Relaxed surfaces of AlNi2Cu (P4/mmm)

Miller indices refer to the conventional cell with roughly a = 3.5 Å, c = 7.2 Å. A slab's termination, or an adsorbate's site, needn't be the most stable one. Unless it was free, the lattice is the bulk crystal's, which may come from another functional.

A (001) slab (4 Al, 4 Cu and 8 Ni atoms), relaxed in RPBE with the first 8 atoms held:
16
Lattice="3.6016 0 0 0 3.6016 0 0 0 27.0618" pbc="T T F"
Al 0 0 5.913
Ni 1.801 1.801 5.925
Ni 1.801 0 7.658
Ni 0 1.801 7.658
Al 0 0 9.388
Ni 1.801 1.801 9.485
Cu 1.801 0 11.349
Cu 0 1.801 11.349
Ni 1.801 1.801 13.211
Al 0 0 13.308
Ni 1.801 0 15.047
Ni 0 1.801 15.047
Al 0 0 16.765
Ni 1.801 1.801 16.895
Cu 1.801 0 18.661
Cu 0 1.801 18.661

A (001) slab with C added as an adsorbate (16 Al, 1 C, 16 Cu and 32 Ni atoms), relaxed in RPBE with the first 32 atoms held:
65
Lattice="7.2033 0 0 0 7.2033 0 0 0 27.0618" pbc="T T F"
Cu 1.801 0 5.901
Cu 5.402 0 5.901
Cu 0 1.801 5.901
Cu 3.602 1.801 5.901
Cu 1.801 3.602 5.901
Cu 5.402 3.602 5.901
Cu 0 5.402 5.901
Cu 3.602 5.402 5.901
Ni 1.801 1.801 7.668
Ni 5.402 1.801 7.668
Ni 1.801 5.402 7.668
Ni 5.402 5.402 7.668
Al 0 0 7.798
Al 3.602 0 7.798
Al 0 3.602 7.798
Al 3.602 3.602 7.798
Ni 1.801 0 9.516
Ni 5.402 0 9.516
Ni 0 1.801 9.516
Ni 3.602 1.801 9.516
Ni 1.801 3.602 9.516
Ni 5.402 3.602 9.516
Ni 0 5.402 9.516
Ni 3.602 5.402 9.516
Al 0 0 11.252
Al 3.602 0 11.252
Ni 1.801 1.801 11.349
Ni 5.402 1.801 11.349
Al 0 3.602 11.252
Al 3.602 3.602 11.252
Ni 1.801 5.402 11.349
Ni 5.402 5.402 11.349
Cu 0 1.801 13.203
Cu 3.602 1.801 13.211
Cu 1.8 3.603 13.213
Cu 5.403 3.603 13.213
Cu 0 5.402 13.211
Cu 3.602 5.402 13.215
Cu 1.8 7.202 13.213
Cu 5.403 7.202 13.213
Ni 1.772 1.801 15.072
Ni 5.432 1.801 15.072
Ni 1.8 5.402 15.08
Ni 5.403 5.402 15.08
Al 3.602 0.02 15.163
Al 0 3.608 15.178
Al 3.602 3.582 15.163
Al 0 7.197 15.178
Ni 1.812 0.012 16.9
Ni 5.391 0.012 16.9
Ni 3.602 1.801 16.923
Ni 1.812 3.59 16.9
Ni 5.391 3.59 16.9
Ni 0 5.402 16.908
Ni 3.602 5.402 16.878
Ni 0 1.801 16.962
Ni 1.855 5.402 18.627
Ni 5.348 5.402 18.627
Ni 1.834 1.801 18.693
Ni 5.369 1.801 18.693
Al 3.602 3.618 18.661
Al 3.602 7.187 18.661
Al 0 3.785 18.761
Al 0 7.02 18.761
C 0 1.801 19.061

A (001) slab with C added as an adsorbate (16 Al, 1 C, 16 Cu and 32 Ni atoms), relaxed in RPBE with the first 32 atoms held:
65
Lattice="7.2033 0 0 0 7.2033 0 0 0 27.0618" pbc="T T F"
Al 0 0 5.913
Al 3.602 0 5.913
Ni 1.801 1.801 5.925
Ni 5.402 1.801 5.925
Al 0 3.602 5.913
Al 3.602 3.602 5.913
Ni 1.801 5.402 5.925
Ni 5.402 5.402 5.925
Ni 1.801 0 7.658
Ni 5.402 0 7.658
Ni 0 1.801 7.658
Ni 3.602 1.801 7.658
Ni 1.801 3.602 7.658
Ni 5.402 3.602 7.658
Ni 0 5.402 7.658
Ni 3.602 5.402 7.658
Al 0 0 9.388
Al 3.602 0 9.388
Al 0 3.602 9.388
Al 3.602 3.602 9.388
Ni 1.801 1.801 9.485
Ni 5.402 1.801 9.485
Ni 1.801 5.402 9.485
Ni 5.402 5.402 9.485
Cu 1.801 0 11.349
Cu 5.402 0 11.349
Cu 0 1.801 11.349
Cu 3.602 1.801 11.349
Cu 1.801 3.602 11.349
Cu 5.402 3.602 11.349
Cu 0 5.402 11.349
Cu 3.602 5.402 11.349
Ni 1.801 1.801 13.214
Ni 5.402 1.801 13.205
Ni 1.801 5.402 13.205
Ni 5.402 5.402 13.212
Al 0.001 0.001 13.309
Al 3.601 0.001 13.309
Al 0.001 3.601 13.309
Al 3.601 3.601 13.309
Ni 5.402 0.009 15.045
Ni 5.402 3.592 15.045
Ni 0.009 5.402 15.045
Ni 3.592 5.402 15.045
Ni 1.801 0.007 15.052
Ni 0.007 1.801 15.052
Ni 3.595 1.801 15.052
Ni 1.801 3.595 15.052
Al 3.604 3.604 16.781
Al 7.201 3.604 16.781
Al 3.604 7.201 16.781
Al 7.201 7.201 16.781
Ni 1.801 1.801 16.915
Ni 5.402 1.801 16.898
Ni 1.801 5.402 16.898
Ni 5.402 5.402 16.867
Cu 5.402 3.627 18.673
Cu 3.627 5.402 18.673
Cu 7.178 5.402 18.673
Cu 5.402 7.178 18.673
Cu 3.691 1.801 18.779
Cu 7.114 1.801 18.779
Cu 1.801 3.691 18.779
Cu 1.801 7.114 18.779
C 1.801 1.801 19.079

A (001) slab with O added as an adsorbate (16 Al, 16 Cu, 32 Ni and 1 O atoms), relaxed in RPBE with the first 32 atoms held:
65
Lattice="7.2033 0 0 0 7.2033 0 0 0 27.0618" pbc="T T F"
Cu 1.801 0 5.901
Cu 5.402 0 5.901
Cu 0 1.801 5.901
Cu 3.602 1.801 5.901
Cu 1.801 3.602 5.901
Cu 5.402 3.602 5.901
Cu 0 5.402 5.901
Cu 3.602 5.402 5.901
Ni 1.801 1.801 7.668
Ni 5.402 1.801 7.668
Ni 1.801 5.402 7.668
Ni 5.402 5.402 7.668
Al 0 0 7.798
Al 3.602 0 7.798
Al 0 3.602 7.798
Al 3.602 3.602 7.798
Ni 1.801 0 9.516
Ni 5.402 0 9.516
Ni 0 1.801 9.516
Ni 3.602 1.801 9.516
Ni 1.801 3.602 9.516
Ni 5.402 3.602 9.516
Ni 0 5.402 9.516
Ni 3.602 5.402 9.516
Al 0 0 11.252
Al 3.602 0 11.252
Ni 1.801 1.801 11.349
Ni 5.402 1.801 11.349
Al 0 3.602 11.252
Al 3.602 3.602 11.252
Ni 1.801 5.402 11.349
Ni 5.402 5.402 11.349
Cu 1.802 0.002 13.214
Cu 5.401 0.002 13.214
Cu 0 1.801 13.209
Cu 3.602 1.801 13.219
Cu 1.802 3.6 13.214
Cu 5.401 3.6 13.214
Cu 0 5.402 13.215
Cu 3.602 5.402 13.207
Ni 1.815 1.801 15.086
Ni 5.389 1.801 15.086
Ni 1.814 5.402 15.066
Ni 5.39 5.402 15.066
Al 0 0.025 15.168
Al 0 3.577 15.168
Al 3.602 3.604 15.194
Al 3.602 7.201 15.194
Ni 0 5.402 16.82
Ni 0 1.801 16.912
Ni 3.602 1.801 16.929
Ni 1.777 3.612 16.923
Ni 5.426 3.612 16.923
Ni 3.602 5.402 16.916
Ni 1.777 7.193 16.923
Ni 5.426 7.193 16.923
Ni 1.697 1.801 18.64
Ni 5.506 1.801 18.64
Al 3.602 0.069 18.661
Al 3.602 3.533 18.661
Ni 1.938 5.402 18.653
Ni 5.265 5.402 18.653
Al 0 3.735 18.784
Al 0 7.07 18.784
O 0 5.402 19.686

A (001) slab with O added as an adsorbate (16 Al, 16 Cu, 32 Ni and 1 O atoms), relaxed in RPBE with the first 32 atoms held:
65
Lattice="7.2033 0 0 0 7.2033 0 0 0 27.0618" pbc="T T F"
Al 0 0 5.913
Al 3.602 0 5.913
Ni 1.801 1.801 5.925
Ni 5.402 1.801 5.925
Al 0 3.602 5.913
Al 3.602 3.602 5.913
Ni 1.801 5.402 5.925
Ni 5.402 5.402 5.925
Ni 1.801 0 7.658
Ni 5.402 0 7.658
Ni 0 1.801 7.658
Ni 3.602 1.801 7.658
Ni 1.801 3.602 7.658
Ni 5.402 3.602 7.658
Ni 0 5.402 7.658
Ni 3.602 5.402 7.658
Al 0 0 9.388
Al 3.602 0 9.388
Al 0 3.602 9.388
Al 3.602 3.602 9.388
Ni 1.801 1.801 9.485
Ni 5.402 1.801 9.485
Ni 1.801 5.402 9.485
Ni 5.402 5.402 9.485
Cu 1.801 0 11.349
Cu 5.402 0 11.349
Cu 0 1.801 11.349
Cu 3.602 1.801 11.349
Cu 1.801 3.602 11.349
Cu 5.402 3.602 11.349
Cu 0 5.402 11.349
Cu 3.602 5.402 11.349
Ni 1.801 1.801 13.208
Ni 5.402 1.801 13.224
Ni 1.801 5.402 13.211
Ni 5.402 5.402 13.208
Al 0.001 3.603 13.308
Al 3.601 3.603 13.308
Al 0.001 7.202 13.308
Al 3.601 7.202 13.308
Ni 0.021 1.801 15.049
Ni 3.581 1.801 15.049
Ni 5.402 3.622 15.049
Ni 5.402 7.183 15.049
Ni 1.801 0.001 15.053
Ni 1.801 3.601 15.053
Ni 3.603 5.402 15.053
Ni 7.202 5.402 15.053
Al 3.606 0.005 16.777
Al 7.199 0.005 16.777
Ni 5.402 1.801 16.771
Al 3.606 3.597 16.777
Al 7.199 3.597 16.777
Ni 1.801 5.402 16.884
Ni 1.801 1.801 16.95
Ni 5.402 5.402 16.95
Cu 0.003 1.801 18.733
Cu 3.598 1.801 18.733
Cu 1.801 3.615 18.666
Cu 5.402 3.605 18.733
Cu 0.013 5.402 18.666
Cu 3.588 5.402 18.666
Cu 1.801 7.19 18.666
Cu 5.402 7.2 18.733
O 5.402 1.801 19.651

A (112) slab (10 Al, 10 Cu and 20 Ni atoms), relaxed in RPBE:
40
Lattice="5.0935 0 0 0 8.9777 0 0 0 22.6568" pbc="T T F"
Al 0 1.426 7.044
Cu 1.27 3.757 7.114
Cu 3.823 3.757 7.114
Al 2.547 6.089 7.147
Ni 2.547 1.478 7.211
Ni 0 6.023 7.228
Ni 1.268 8.253 7.183
Ni 3.825 8.253 7.183
Ni 0 0.075 9.227
Cu 1.27 2.329 9.234
Cu 3.823 2.329 9.234
Ni 2.547 4.575 9.228
Ni 1.284 6.804 9.236
Ni 3.81 6.804 9.236
Al 2.547 8.956 9.191
Al 0 4.655 9.285
Cu 1.273 0.877 11.328
Cu 3.82 0.877 11.328
Ni 0 3.144 11.328
Ni 1.273 5.365 11.328
Ni 3.82 5.365 11.328
Al 0 7.521 11.262
Ni 2.547 7.586 11.329
Al 2.547 3.209 11.394
Ni 2.547 1.678 13.43
Ni 1.263 3.927 13.421
Ni 3.831 3.927 13.421
Al 2.547 6.076 13.372
Ni 0 6.156 13.429
Cu 1.276 8.402 13.422
Cu 3.817 8.402 13.422
Al 0 1.775 13.466
Ni 0 0.275 15.446
Ni 2.547 4.707 15.429
Ni 1.278 2.478 15.474
Ni 3.815 2.478 15.474
Al 0 4.642 15.509
Cu 1.277 6.974 15.543
Cu 3.817 6.974 15.543
Al 2.547 0.327 15.613

A (112) slab with C added as an adsorbate (20 Al, 1 C, 20 Cu and 40 Ni atoms), relaxed in RPBE with the first 48 atoms held:
81
Lattice="-10.187 0 0 -5.0935 -8.9777 0 0 0 22.6568" pbc="T T F"
Al -10.187 -7.552 5.794
Al -5.094 -7.552 5.794
Cu -11.457 -5.221 5.864
Cu -8.917 -5.221 5.864
Cu -6.364 -5.221 5.864
Cu -3.823 -5.221 5.864
Al -7.64 -2.889 5.897
Al -2.547 -2.889 5.897
Ni -8.919 -0.725 5.933
Ni -6.362 -0.725 5.933
Ni -3.825 -0.725 5.933
Ni -1.268 -0.725 5.933
Ni -12.734 -7.5 5.961
Ni -7.64 -7.5 5.961
Ni -10.187 -2.954 5.978
Ni -5.094 -2.954 5.978
Al -7.64 -0.022 7.941
Al -2.547 -0.022 7.941
Ni -10.187 -8.903 7.977
Ni -5.094 -8.903 7.977
Cu -11.457 -6.649 7.984
Cu -8.917 -6.649 7.984
Cu -6.364 -6.649 7.984
Cu -3.823 -6.649 7.984
Ni -7.64 -4.403 7.978
Ni -2.547 -4.403 7.978
Al -10.187 -4.322 8.035
Al -5.094 -4.322 8.035
Ni -8.903 -2.174 7.986
Ni -6.377 -2.174 7.986
Ni -3.81 -2.174 7.986
Ni -1.284 -2.174 7.986
Al -10.187 -1.456 10.012
Al -5.094 -1.456 10.012
Cu -14.007 -8.101 10.078
Cu -11.46 -8.101 10.078
Cu -8.914 -8.101 10.078
Cu -6.367 -8.101 10.078
Al -12.734 -5.768 10.144
Ni -10.187 -5.833 10.078
Al -7.64 -5.768 10.144
Ni -5.094 -5.833 10.078
Ni -11.46 -3.612 10.078
Ni -8.914 -3.612 10.078
Ni -6.367 -3.612 10.078
Ni -3.82 -3.612 10.078
Ni -7.64 -1.391 10.079
Ni -2.547 -1.391 10.079
Al -7.644 -2.906 12.12
Al -2.541 -2.907 12.119
Ni -12.753 -7.305 12.199
Ni -7.618 -7.306 12.199
Al -10.185 -7.204 12.212
Al -5.092 -7.199 12.199
Ni -11.452 -5.06 12.175
Ni -8.919 -5.06 12.176
Ni -6.353 -5.063 12.184
Ni -3.832 -5.063 12.184
Ni -10.186 -2.832 12.176
Ni -5.092 -2.821 12.164
Cu -8.91 -0.573 12.183
Cu -6.365 -0.583 12.163
Cu -3.819 -0.583 12.163
Cu -1.274 -0.574 12.183
Ni -10.185 -8.703 14.19
Ni -11.443 -6.5 14.233
Ni -8.928 -6.499 14.235
Ni -7.65 -4.258 14.188
Al -5.093 -4.267 14.225
Ni -2.535 -4.26 14.186
Ni -5.095 -8.77 14.273
Ni -6.419 -6.474 14.316
Ni -3.766 -6.471 14.313
Al -10.186 -4.331 14.274
Cu -8.901 -2.023 14.309
Cu -6.368 -2.003 14.3
Cu -3.816 -2.005 14.299
Cu -1.283 -2.023 14.308
Al -12.659 -8.686 14.359
Al -7.713 -8.687 14.358
C -5.091 -7.252 15.198

A (112) slab with C added as an adsorbate (20 Al, 1 C, 20 Cu and 40 Ni atoms), relaxed in RPBE with the first 48 atoms held:
81
Lattice="-10.187 0 0 -5.0935 -8.9777 0 0 0 22.6568" pbc="T T F"
Al -10.187 -7.552 5.794
Al -5.094 -7.552 5.794
Cu -11.457 -5.221 5.864
Cu -8.917 -5.221 5.864
Cu -6.364 -5.221 5.864
Cu -3.823 -5.221 5.864
Al -7.64 -2.889 5.897
Al -2.547 -2.889 5.897
Ni -8.919 -0.725 5.933
Ni -6.362 -0.725 5.933
Ni -3.825 -0.725 5.933
Ni -1.268 -0.725 5.933
Ni -12.734 -7.5 5.961
Ni -7.64 -7.5 5.961
Ni -10.187 -2.954 5.978
Ni -5.094 -2.954 5.978
Al -7.64 -0.022 7.941
Al -2.547 -0.022 7.941
Ni -10.187 -8.903 7.977
Ni -5.094 -8.903 7.977
Cu -11.457 -6.649 7.984
Cu -8.917 -6.649 7.984
Cu -6.364 -6.649 7.984
Cu -3.823 -6.649 7.984
Ni -7.64 -4.403 7.978
Ni -2.547 -4.403 7.978
Al -10.187 -4.322 8.035
Al -5.094 -4.322 8.035
Ni -8.903 -2.174 7.986
Ni -6.377 -2.174 7.986
Ni -3.81 -2.174 7.986
Ni -1.284 -2.174 7.986
Al -10.187 -1.456 10.012
Al -5.094 -1.456 10.012
Cu -14.007 -8.101 10.078
Cu -11.46 -8.101 10.078
Cu -8.914 -8.101 10.078
Cu -6.367 -8.101 10.078
Al -12.734 -5.768 10.144
Ni -10.187 -5.833 10.078
Al -7.64 -5.768 10.144
Ni -5.094 -5.833 10.078
Ni -11.46 -3.612 10.078
Ni -8.914 -3.612 10.078
Ni -6.367 -3.612 10.078
Ni -3.82 -3.612 10.078
Ni -7.64 -1.391 10.079
Ni -2.547 -1.391 10.079
Al -7.64 -2.907 12.12
Al -2.547 -2.904 12.111
Ni -12.734 -7.292 12.209
Ni -7.64 -7.306 12.174
Al -10.184 -7.204 12.213
Al -5.096 -7.204 12.213
Ni -11.458 -5.057 12.189
Ni -8.921 -5.058 12.164
Ni -6.359 -5.058 12.164
Ni -3.823 -5.057 12.189
Ni -10.189 -2.825 12.176
Ni -5.091 -2.825 12.176
Cu -8.913 -0.581 12.17
Cu -6.368 -0.581 12.17
Cu -3.816 -0.578 12.168
Cu -1.278 -0.578 12.168
Ni -10.193 -8.702 14.188
Ni -5.088 -8.702 14.188
Ni -8.915 -6.509 14.215
Ni -6.366 -6.509 14.215
Al -10.138 -4.32 14.235
Ni -7.64 -4.274 14.177
Al -5.142 -4.32 14.235
Al -12.734 -8.711 14.35
Ni -2.547 -4.297 14.314
Cu -8.911 -2.011 14.302
Cu -6.37 -2.011 14.302
Cu -3.814 -2.01 14.287
Cu -1.279 -2.01 14.287
Al -7.64 -8.657 14.364
Ni -11.465 -6.502 14.368
Ni -3.816 -6.502 14.368
C -12.734 -5.746 15.379

A (112) slab with C added as an adsorbate (20 Al, 1 C, 20 Cu and 40 Ni atoms), relaxed in RPBE with the first 48 atoms held:
81
Lattice="-10.187 0 0 -5.0935 -8.9777 0 0 0 22.6568" pbc="T T F"
Al -10.187 -7.552 5.794
Al -5.094 -7.552 5.794
Cu -11.457 -5.221 5.864
Cu -8.917 -5.221 5.864
Cu -6.364 -5.221 5.864
Cu -3.823 -5.221 5.864
Al -7.64 -2.889 5.897
Al -2.547 -2.889 5.897
Ni -8.919 -0.725 5.933
Ni -6.362 -0.725 5.933
Ni -3.825 -0.725 5.933
Ni -1.268 -0.725 5.933
Ni -12.734 -7.5 5.961
Ni -7.64 -7.5 5.961
Ni -10.187 -2.954 5.978
Ni -5.094 -2.954 5.978
Al -7.64 -0.022 7.941
Al -2.547 -0.022 7.941
Ni -10.187 -8.903 7.977
Ni -5.094 -8.903 7.977
Cu -11.457 -6.649 7.984
Cu -8.917 -6.649 7.984
Cu -6.364 -6.649 7.984
Cu -3.823 -6.649 7.984
Ni -7.64 -4.403 7.978
Ni -2.547 -4.403 7.978
Al -10.187 -4.322 8.035
Al -5.094 -4.322 8.035
Ni -8.903 -2.174 7.986
Ni -6.377 -2.174 7.986
Ni -3.81 -2.174 7.986
Ni -1.284 -2.174 7.986
Al -10.187 -1.456 10.012
Al -5.094 -1.456 10.012
Cu -14.007 -8.101 10.078
Cu -11.46 -8.101 10.078
Cu -8.914 -8.101 10.078
Cu -6.367 -8.101 10.078
Al -12.734 -5.768 10.144
Ni -10.187 -5.833 10.078
Al -7.64 -5.768 10.144
Ni -5.094 -5.833 10.078
Ni -11.46 -3.612 10.078
Ni -8.914 -3.612 10.078
Ni -6.367 -3.612 10.078
Ni -3.82 -3.612 10.078
Ni -7.64 -1.391 10.079
Ni -2.547 -1.391 10.079
Al -7.64 -2.902 12.123
Al -2.546 -2.858 12.117
Ni -12.733 -7.318 12.191
Ni -7.639 -7.305 12.181
Al -10.145 -7.224 12.224
Al -5.133 -7.224 12.224
Ni -8.923 -5.051 12.184
Ni -6.357 -5.051 12.184
Ni -11.428 -5.042 12.175
Ni -3.852 -5.042 12.175
Ni -10.187 -2.823 12.195
Ni -5.093 -2.823 12.194
Cu -8.908 -0.579 12.187
Cu -6.37 -0.579 12.187
Cu -3.815 -0.576 12.172
Cu -1.277 -0.576 12.172
C -12.732 -5.783 13.362
Ni -10.182 -8.721 14.203
Ni -5.098 -8.721 14.203
Ni -8.897 -6.502 14.233
Ni -6.383 -6.502 14.232
Ni -7.64 -4.264 14.187
Ni -11.38 -6.556 14.342
Ni -3.899 -6.556 14.341
Al -10.137 -4.313 14.327
Al -5.143 -4.313 14.326
Ni -2.547 -4.164 14.264
Cu -8.905 -2.008 14.314
Cu -6.377 -2.008 14.315
Cu -3.822 -1.984 14.315
Cu -1.272 -1.984 14.315
Al -7.64 -8.651 14.387
Al -12.734 -8.707 14.472

A (112) slab with O added as an adsorbate (20 Al, 20 Cu, 40 Ni and 1 O atoms), relaxed in RPBE with the first 48 atoms held:
81
Lattice="-10.187 0 0 -5.0935 -8.9777 0 0 0 22.6568" pbc="T T F"
Al -10.187 -7.552 5.794
Al -5.094 -7.552 5.794
Cu -11.457 -5.221 5.864
Cu -8.917 -5.221 5.864
Cu -6.364 -5.221 5.864
Cu -3.823 -5.221 5.864
Al -7.64 -2.889 5.897
Al -2.547 -2.889 5.897
Ni -8.919 -0.725 5.933
Ni -6.362 -0.725 5.933
Ni -3.825 -0.725 5.933
Ni -1.268 -0.725 5.933
Ni -12.734 -7.5 5.961
Ni -7.64 -7.5 5.961
Ni -10.187 -2.954 5.978
Ni -5.094 -2.954 5.978
Al -7.64 -0.022 7.941
Al -2.547 -0.022 7.941
Ni -10.187 -8.903 7.977
Ni -5.094 -8.903 7.977
Cu -11.457 -6.649 7.984
Cu -8.917 -6.649 7.984
Cu -6.364 -6.649 7.984
Cu -3.823 -6.649 7.984
Ni -7.64 -4.403 7.978
Ni -2.547 -4.403 7.978
Al -10.187 -4.322 8.035
Al -5.094 -4.322 8.035
Ni -8.903 -2.174 7.986
Ni -6.377 -2.174 7.986
Ni -3.81 -2.174 7.986
Ni -1.284 -2.174 7.986
Al -10.187 -1.456 10.012
Al -5.094 -1.456 10.012
Cu -14.007 -8.101 10.078
Cu -11.46 -8.101 10.078
Cu -8.914 -8.101 10.078
Cu -6.367 -8.101 10.078
Al -12.734 -5.768 10.144
Ni -10.187 -5.833 10.078
Al -7.64 -5.768 10.144
Ni -5.094 -5.833 10.078
Ni -11.46 -3.612 10.078
Ni -8.914 -3.612 10.078
Ni -6.367 -3.612 10.078
Ni -3.82 -3.612 10.078
Ni -7.64 -1.391 10.079
Ni -2.547 -1.391 10.079
Al -7.637 -2.9 12.116
Al -2.547 -2.903 12.119
Ni -12.735 -7.306 12.213
Ni -7.639 -7.3 12.17
Al -10.18 -7.203 12.204
Al -5.085 -7.207 12.24
Ni -6.354 -5.052 12.162
Ni -3.834 -5.064 12.182
Ni -11.452 -5.048 12.158
Ni -8.924 -5.046 12.171
Ni -10.19 -2.819 12.16
Ni -5.092 -2.82 12.165
Cu -8.905 -0.56 12.204
Cu -6.372 -0.572 12.183
Cu -3.818 -0.583 12.158
Cu -1.269 -0.561 12.183
Ni -10.162 -8.702 14.185
Ni -11.419 -6.469 14.196
Ni -8.904 -6.495 14.219
Ni -6.409 -6.474 14.211
Ni -7.633 -4.269 14.179
Al -5.09 -4.322 14.239
Ni -2.54 -4.27 14.176
Al -7.652 -8.659 14.345
Ni -5.146 -8.738 14.268
Ni -3.813 -6.466 14.292
Al -10.184 -4.327 14.255
Cu -8.905 -2.055 14.259
Cu -6.364 -2.005 14.29
Cu -3.815 -2.006 14.284
Cu -1.278 -2.017 14.281
Al -12.62 -8.686 14.483
O -14.001 -8.009 15.427

A (112) slab with O added as an adsorbate (20 Al, 20 Cu, 40 Ni and 1 O atoms), relaxed in RPBE with the first 48 atoms held:
81
Lattice="-10.187 0 0 -5.0935 -8.9777 0 0 0 22.6568" pbc="T T F"
Al -10.187 -7.552 5.794
Al -5.094 -7.552 5.794
Cu -11.457 -5.221 5.864
Cu -8.917 -5.221 5.864
Cu -6.364 -5.221 5.864
Cu -3.823 -5.221 5.864
Al -7.64 -2.889 5.897
Al -2.547 -2.889 5.897
Ni -8.919 -0.725 5.933
Ni -6.362 -0.725 5.933
Ni -3.825 -0.725 5.933
Ni -1.268 -0.725 5.933
Ni -12.734 -7.5 5.961
Ni -7.64 -7.5 5.961
Ni -10.187 -2.954 5.978
Ni -5.094 -2.954 5.978
Al -7.64 -0.022 7.941
Al -2.547 -0.022 7.941
Ni -10.187 -8.903 7.977
Ni -5.094 -8.903 7.977
Cu -11.457 -6.649 7.984
Cu -8.917 -6.649 7.984
Cu -6.364 -6.649 7.984
Cu -3.823 -6.649 7.984
Ni -7.64 -4.403 7.978
Ni -2.547 -4.403 7.978
Al -10.187 -4.322 8.035
Al -5.094 -4.322 8.035
Ni -8.903 -2.174 7.986
Ni -6.377 -2.174 7.986
Ni -3.81 -2.174 7.986
Ni -1.284 -2.174 7.986
Al -10.187 -1.456 10.012
Al -5.094 -1.456 10.012
Cu -14.007 -8.101 10.078
Cu -11.46 -8.101 10.078
Cu -8.914 -8.101 10.078
Cu -6.367 -8.101 10.078
Al -12.734 -5.768 10.144
Ni -10.187 -5.833 10.078
Al -7.64 -5.768 10.144
Ni -5.094 -5.833 10.078
Ni -11.46 -3.612 10.078
Ni -8.914 -3.612 10.078
Ni -6.367 -3.612 10.078
Ni -3.82 -3.612 10.078
Ni -7.64 -1.391 10.079
Ni -2.547 -1.391 10.079
Al -7.642 -2.905 12.116
Al -2.555 -2.915 12.132
Cu -3.817 -0.574 12.149
Ni -12.764 -7.307 12.2
Ni -7.639 -7.305 12.167
Al -10.19 -7.209 12.195
Al -5.089 -7.189 12.228
Ni -8.928 -5.059 12.16
Ni -6.353 -5.051 12.183
Ni -3.826 -5.054 12.174
Ni -11.453 -5.038 12.183
Ni -10.187 -2.827 12.175
Ni -5.091 -2.831 12.201
Cu -8.91 -0.587 12.165
Cu -6.37 -0.575 12.161
Cu -1.275 -0.579 12.166
Ni -10.175 -8.71 14.185
Ni -5.072 -8.699 14.176
Ni -11.408 -6.538 14.205
Ni -8.907 -6.512 14.21
Ni -6.409 -6.533 14.204
Ni -7.67 -4.264 14.174
Ni -3.787 -6.509 14.319
Al -10.166 -4.346 14.26
Al -5.22 -4.271 14.311
Ni -2.487 -4.298 14.257
Cu -8.908 -2.004 14.293
Cu -6.379 -1.987 14.292
Cu -3.803 -1.95 14.255
Cu -1.26 -2.004 14.276
Al -12.715 -8.665 14.363
Al -7.634 -8.659 14.356
O -3.901 -4.918 15.363

A (112) slab with O added as an adsorbate (20 Al, 20 Cu, 40 Ni and 1 O atoms), relaxed in RPBE with the first 48 atoms held:
81
Lattice="-10.187 0 0 -5.0935 -8.9777 0 0 0 22.6568" pbc="T T F"
Al -10.187 -7.552 5.794
Al -5.094 -7.552 5.794
Cu -11.457 -5.221 5.864
Cu -8.917 -5.221 5.864
Cu -6.364 -5.221 5.864
Cu -3.823 -5.221 5.864
Al -7.64 -2.889 5.897
Al -2.547 -2.889 5.897
Ni -8.919 -0.725 5.933
Ni -6.362 -0.725 5.933
Ni -3.825 -0.725 5.933
Ni -1.268 -0.725 5.933
Ni -12.734 -7.5 5.961
Ni -7.64 -7.5 5.961
Ni -10.187 -2.954 5.978
Ni -5.094 -2.954 5.978
Al -7.64 -0.022 7.941
Al -2.547 -0.022 7.941
Ni -10.187 -8.903 7.977
Ni -5.094 -8.903 7.977
Cu -11.457 -6.649 7.984
Cu -8.917 -6.649 7.984
Cu -6.364 -6.649 7.984
Cu -3.823 -6.649 7.984
Ni -7.64 -4.403 7.978
Ni -2.547 -4.403 7.978
Al -10.187 -4.322 8.035
Al -5.094 -4.322 8.035
Ni -8.903 -2.174 7.986
Ni -6.377 -2.174 7.986
Ni -3.81 -2.174 7.986
Ni -1.284 -2.174 7.986
Al -10.187 -1.456 10.012
Al -5.094 -1.456 10.012
Cu -14.007 -8.101 10.078
Cu -11.46 -8.101 10.078
Cu -8.914 -8.101 10.078
Cu -6.367 -8.101 10.078
Al -12.734 -5.768 10.144
Ni -10.187 -5.833 10.078
Al -7.64 -5.768 10.144
Ni -5.094 -5.833 10.078
Ni -11.46 -3.612 10.078
Ni -8.914 -3.612 10.078
Ni -6.367 -3.612 10.078
Ni -3.82 -3.612 10.078
Ni -7.64 -1.391 10.079
Ni -2.547 -1.391 10.079
Al -7.639 -2.903 12.116
Al -2.535 -2.912 12.136
Ni -12.742 -7.294 12.162
Ni -7.636 -7.297 12.162
Al -10.189 -7.206 12.207
Al -5.1 -7.208 12.208
Ni -6.355 -5.055 12.158
Ni -11.451 -5.041 12.203
Ni -8.934 -5.049 12.186
Ni -3.825 -5.04 12.188
Ni -10.18 -2.827 12.184
Ni -5.093 -2.824 12.17
Cu -8.915 -0.57 12.156
Cu -6.373 -0.576 12.171
Cu -3.817 -0.576 12.16
Cu -1.286 -0.605 12.197
Ni -10.182 -8.705 14.195
Ni -5.091 -8.697 14.19
Ni -11.475 -6.553 14.196
Ni -8.913 -6.505 14.21
Ni -6.376 -6.497 14.214
Ni -3.829 -6.515 14.212
Ni -7.637 -4.267 14.169
Al -5.113 -4.342 14.247
Al -7.64 -8.63 14.342
Ni -2.605 -4.289 14.258
Cu -8.879 -1.975 14.256
Cu -6.371 -2.007 14.296
Cu -3.858 -1.977 14.261
Al -12.738 -8.654 14.355
Al -10.131 -4.351 14.368
Cu -1.274 -1.925 14.384
O -11.414 -3.627 15.403
